Relaxed crystal structures

BaPt2Al (P63/mmc), relaxed in r2SCAN:
{"group": "P6_3/mmc", "cell": {"a": 4.367, "c": 11.442}, "sites": [["Al", "2a", 0, 0, 0], ["Ba", "2c", "1/3", "2/3", 0.25], ["Pt", "4f", "1/3", "2/3", 0.5482]]}

Pt3CuAl (Cmmm), relaxed in r2SCAN:
{"group": "Cmmm", "cell": {"a": 19.367, "b": 3.961, "c": 3.692}, "sites": [["Pt", "2a", 0, 0, 0], ["Cu", "4g", 0.202, 0, 0], ["Al", "4g", 0.3987, 0, 0], ["Pt", "2c", 0.5, 0, 0.5], ["Pt", "4h", 0.104, 0, 0.5], ["Pt", "4h", 0.2992, 0, 0.5]]}
